Relaxed crystal structures

KLiFeSe2 (I-4m2), relaxed in r2SCAN:
{"group": "I-4m2", "cell": {"a": 4.094, "c": 13.835}, "sites": [["K", "2a", 0, 0, 0], ["Fe", "2c", 0, 0.5, 0.25], ["Li", "2d", 0, 0.5, 0.75], ["Se", "4e", 0, 0, 0.3548]]}

KAgFeSe2 (I-4m2), relaxed in r2SCAN:
{"group": "I-4m2", "cell": {"a": 4.207, "c": 13.916}, "sites": [["K", "2a", 0, 0, 0], ["Fe", "2c", 0, 0.5, 0.25], ["Ag", "2d", 0, 0.5, 0.75], ["Se", "4e", 0, 0, 0.3612]]}

KAgFeSe2 (Cccm), relaxed in r2SCAN:
{"group": "Cccm", "cell": {"a": 6.13, "b": 13.934, "c": 5.721}, "sites": [["K", "4f", 0.25, 0.75, 0], ["Fe", "4a", 0, 0, 0.25], ["Ag", "4b", 0, 0.5, 0.25], ["Se", "8l", 0.2159, 0.1109, 0]]}

K2FeSe2 (Ibam), relaxed in r2SCAN:
{"group": "Ibam", "cell": {"a": 7.062, "b": 13.238, "c": 6.198}, "sites": [["K", "8j", 0.1675, 0.3544, 0], ["Fe", "4a", 0, 0, 0.25], ["Se", "8j", 0.1923, 0.1036, 0]]}

K2FeSe2 (Ibam), relaxed in HSE06:
{"group": "Ibam", "cell": {"a": 7.097, "b": 13.245, "c": 6.388}, "sites": [["K", "8j", 0.1669, 0.3545, 0], ["Fe", "4a", 0, 0, 0.25], ["Se", "8j", 0.1937, 0.1043, 0]]}

FeSe (P63/mmc), relaxed in r2SCAN:
{"group": "P6_3/mmc", "cell": {"a": 3.843, "c": 5.53}, "sites": [["Fe", "2a", 0, 0, 0], ["Se", "2c", "1/3", "2/3", 0.25]]}

K2LiFe3Se4 (P2), relaxed in r2SCAN:
{"group": "P2", "cell": {"a": 5.649, "b": 5.703, "c": 7.488, "beta": 111.59}, "sites": [["K", "1a", 0, 0, 0], ["K", "1c", 0.5, 0.4987, 0], ["Li", "1b", 0, 0.7535, 0.5], ["Fe", "1b", 0, 0.2582, 0.5], ["Fe", "1d", 0.5, 0.268, 0.5], ["Fe", "1d", 0.5, 0.7252, 0.5], ["Se", "2e", 0.1358, 0.4963, 0.2783], ["Se", "2e", 0.3621, 0.0044, 0.7049]]}

KFe2Cr2Se5 (R3m), relaxed in r2SCAN:
{"group": "R3m", "cell": {"a": 3.8, "c": 48.426}, "sites": [["K", "3a", 0, 0, 0.5], ["Fe", "3a", 0, 0, 0.3578], ["Fe", "3a", 0, 0, 0.3065], ["Cr", "3a", 0, 0, 0.4224], ["Cr", "3a", 0, 0, 0.2431], ["Se", "3a", 0, 0, -0.0003], ["Se", "3a", 0, 0, 0.1168], ["Se", "3a", 0, 0, 0.8822], ["Se", "3a", 0, 0, 0.7259], ["Se", "3a", 0, 0, 0.6065]]}

K2LiFe3Se4 (Cm), relaxed in r2SCAN:
{"group": "Cm", "cell": {"a": 14.692, "b": 3.97, "c": 7.913, "beta": 105.74}, "sites": [["K", "2a", 0.25, 0, 0.375], ["K", "2a", 0.2519, 0, 0.894], ["Li", "2a", -0.0013, 0, 0.0085], ["Fe", "2a", 0.5053, 0, 0.2843], ["Fe", "2a", 0.0023, 0, 0.5085], ["Fe", "2a", 0.5026, 0, 0.7359], ["Se", "2a", 0.6005, 0, 0.0581], ["Se", "2a", 0.623, 0, 0.5713], ["Se", "2a", 0.894, 0, 0.2107], ["Se", "2a", 0.8951, 0, 0.6995]]}

K2LiFe3Se4 (C2/c), relaxed in r2SCAN:
{"group": "C2/c", "cell": {"a": 17.869, "b": 5.664, "c": 11.27, "beta": 128.5}, "sites": [["K", "8f", 0.2494, 0.0003, 0.3732], ["Li", "4e", 0, 0.2452, 0.25], ["Fe", "4e", 0, 0.735, 0.25], ["Fe", "8f", 0.0035, 0.2765, 0.5073], ["Se", "8f", 0.1012, 0.0049, 0.9805], ["Se", "8f", 0.1129, 0.4999, 0.7402]]}
